Relaxed surfaces of AgGaS2 (I4/mcm)

Miller indices refer to the conventional cell with roughly a = 7.0 Å, c = 5.9 Å. A slab's termination, or an adsorbate's site, needn't be the most stable one. Unless it was free, the lattice is the bulk crystal's, which may come from another functional.

A (301) slab (10 Ag, 10 Ga and 20 S atoms), relaxed in r2SCAN with the first 14 atoms held:
40
Lattice="7.1826 0 0 -3.5913 9.6711 0 0 0 25.5712" pbc="T T F"
Ag 0 4.057 11.118
Ga 3.591 4.057 11.118
S -1.227 9.103 11.646
S 4.819 5.902 11.702
Ag 0 1.278 12.23
Ga 3.591 1.278 12.23
S 2.364 3.123 12.814
S 1.227 6.324 12.757
Ga 0 8.17 13.341
Ag 3.591 8.17 13.341
S 4.819 0.344 13.925
S -1.227 3.545 13.869
Ga 0 5.39 14.453
Ag 3.591 5.39 14.453
S 6.278 0.226 6.623
S 5.661 4.062 7.199
Ga -0.428 2.217 7.395
Ag 3.621 2.872 8.17
S -1.854 7.504 8.277
Ga -3.185 9.379 8.377
Ag 0.056 5.33 8.609
S 1.324 1.793 8.794
S 2.421 5.044 9.341
Ag 0.236 8.163 9.508
Ga 3.819 6.813 9.88
S 2.592 8.705 10.166
S 4.93 2.253 10.593
S -1.339 7.194 14.978
S 0.999 0.742 15.406
Ga -0.227 2.634 15.691
Ag 3.355 1.284 16.063
S 1.17 4.403 16.23
S 2.267 7.654 16.777
Ag 3.535 4.117 16.962
Ga 6.776 0.068 17.194
S 5.445 1.943 17.294
Ag -0.03 6.575 17.401
Ga 4.019 7.231 18.176
S 5.113 5.385 18.372
S -2.687 9.222 18.948

A (301) slab (10 Ag, 10 Ga and 20 S atoms), relaxed in r2SCAN with the first 16 atoms held:
40
Lattice="7.1826 0 0 -3.5913 9.6711 0 0 0 24.9873" pbc="T T F"
Ag 0 6.836 10.534
Ga 3.591 6.836 10.534
S 4.819 2.211 11.062
S 2.364 8.681 11.118
Ag 0 4.057 11.646
Ga 3.591 4.057 11.646
S 4.819 5.902 12.23
S -1.227 9.103 12.174
Ag 0 1.278 12.757
Ga 3.591 1.278 12.757
S 2.364 3.123 13.341
S 1.227 6.324 13.285
Ga 0 8.17 13.869
Ag 3.591 8.17 13.869
S -1.227 3.545 14.397
S 4.819 0.344 14.453
S 1.444 6.495 6.486
Ga 0.506 4.563 6.921
S 5.536 0.67 7.626
Ag 3.464 5.52 7.642
Ga -0.412 2.565 7.949
Ag -0.191 7.673 7.863
S -1.473 4.573 8.333
S -2.491 7.79 8.693
Ag 3.452 1.229 8.946
Ga 3.374 9.593 9.284
S 1.07 1.779 9.572
S 2.197 5.048 10.034
Ga 0.013 5.331 14.992
S -1.259 7.275 15.548
Ag 3.599 6.537 16.099
S 1.45 0.792 16.17
Ga 5.638 3.479 16.677
Ag 2.222 3.001 16.774
Ag 0.008 9.343 16.905
Ga 6.764 0.19 17.14
S 0.398 4.667 17.169
S 2.091 7.965 17.364
S 3.859 4.594 17.517
S 5.295 1.621 17.962

A (321) slab (12 Ag, 12 Ga and 24 S atoms), relaxed in r2SCAN with the first 18 atoms held:
48
Lattice="5.8952 0 0 1.7034 13.8576 0 0 0 25.1906" pbc="T T F"
S 2.188 2.229 10.43
S 3.707 5.217 10.98
Ag 5.135 2.523 11.178
Ga 5.987 9.452 11.178
S 3.732 9.072 11.327
S 6.723 7.432 11.973
Ag 3.616 0.124 12.123
Ga 4.467 7.053 12.123
S 6.747 11.288 12.32
S 0.668 0.418 12.871
Ga 2.948 4.653 13.068
Ag 3.799 11.582 13.068
S 0.692 4.274 13.217
S 3.683 2.634 13.863
Ga 1.428 2.254 14.013
Ag 2.28 9.183 14.013
S 3.707 6.489 14.21
S 5.227 9.478 14.761
S 1.699 1.103 7.102
Ag 3.958 0.293 7.541
S 4.578 7.505 7.649
S 4.649 3.485 7.831
S 1.578 5.049 7.877
Ga 3.78 5.527 7.952
Ga 2.491 2.944 8.224
Ag 2.878 8.82 8.745
S 6.685 10.06 9.046
Ag 6.495 7.138 9.221
Ga 1.408 0.4 9.283
S 5.07 0.065 9.653
S 3.86 12.253 10.03
Ga 1.658 11.81 10.244
Ag 0.79 4.646 10.418
Ag 6.625 7.06 14.773
Ga 7.461 13.754 14.947
S 5.259 13.311 15.161
S 2.345 11.641 15.537
Ga 6.006 11.306 15.908
Ag 0.92 4.568 15.97
S 0.73 1.646 16.145
Ag 4.536 2.886 16.446
Ga 4.924 8.762 16.966
Ga 3.635 6.179 17.238
S 5.837 6.657 17.314
S 2.766 8.222 17.36
S 2.837 4.201 17.542
Ag 3.457 11.414 17.65
S 5.715 10.604 18.088

A (111) slab (12 Ag, 12 Ga and 24 S atoms), relaxed in r2SCAN with the first 18 atoms held:
48
Lattice="9.3502 0 0 3.8327 8.5285 0 0 0 26.0185" pbc="T T F"
S 3.702 3.352 11.073
S 11.166 6.267 11.073
S 9.25 2.96 11.686
Ag 6.476 4.189 12.041
Ga 11.151 4.189 12.041
Ga 8.392 8.454 12.041
Ag 13.067 8.454 12.041
S 6.46 1.155 12.396
S 2.658 0.763 13.009
S 8.377 6.376 13.009
S 4.575 5.984 13.622
Ag 4.559 2.95 13.977
Ga 9.234 2.95 13.977
Ga 6.476 7.214 13.977
Ag 11.151 7.214 13.977
S 11.135 4.179 14.333
S 9.219 0.872 14.946
S 7.333 3.787 14.946
Ag 1.366 2.649 7.038
S 9.205 4.502 7.01
S 2.222 0.457 7.192
S 3.493 5.87 7.79
Ga 8.219 3.069 8.309
Ga 4.553 7.816 8.332
S 8.19 0.838 8.616
Ag 10.208 5.739 8.834
Ag 2.982 1.781 9.225
S 6.35 3.515 9.405
S 8.552 8.407 9.74
Ga 3.738 5.446 10.009
Ga 6.478 1.278 10.111
Ag 7.71 5.899 10.284
S 5.275 7.102 10.43
S 5.76 0.037 15.589
Ag 3.325 1.239 15.734
Ga 4.557 5.861 15.908
Ga 7.297 1.693 16.009
S 6.315 7.26 16.278
S 4.685 3.624 16.613
Ag 8.053 5.357 16.794
Ag 0.827 1.399 17.185
S 2.845 6.301 17.403
Ga 2.816 4.07 17.709
Ga 10.314 7.852 17.686
S 7.541 1.269 18.229
S 8.813 6.682 18.826
S 1.83 2.637 19.009
Ag 9.669 4.49 18.98

A (211) slab (8 Ag, 8 Ga and 16 S atoms), relaxed in r2SCAN with the first 16 atoms held:
32
Lattice="5.8952 0 0 -1.336 9.2542 0 0 0 24.3065" pbc="T T F"
Ag 5.135 1.71 10.03
Ga 4.467 6.337 10.03
S 2.212 5.996 10.254
S 2.188 2.151 10.702
S -0.668 8.367 10.774
S 5.203 4.522 11.222
Ga 2.948 4.181 11.446
Ag 2.28 8.808 11.446
Ga 1.428 2.025 12.861
Ag 0.76 6.652 12.861
S 5.068 1.684 13.085
S 3.707 7.094 13.533
S 2.188 4.056 13.604
S 2.163 0.211 14.052
Ag 5.135 4.497 14.276
Ga 4.467 9.124 14.276
S 2.915 3.714 6.827
S 0.192 1.202 7.616
Ga 2.346 1.809 7.667
S -0.832 6.474 7.807
Ag 5.115 3.597 7.92
Ag 1.393 5.321 7.862
S 1.983 9.105 8.089
Ga -0.141 8.536 8.536
Ga 3.18 6.925 15.77
S 1.057 6.356 16.218
Ag 2.982 0.885 16.444
Ag 5.155 2.61 16.387
S 3.872 8.986 16.5
Ga 2.029 4.398 16.64
S 4.184 5.004 16.691
S 1.46 2.493 17.48
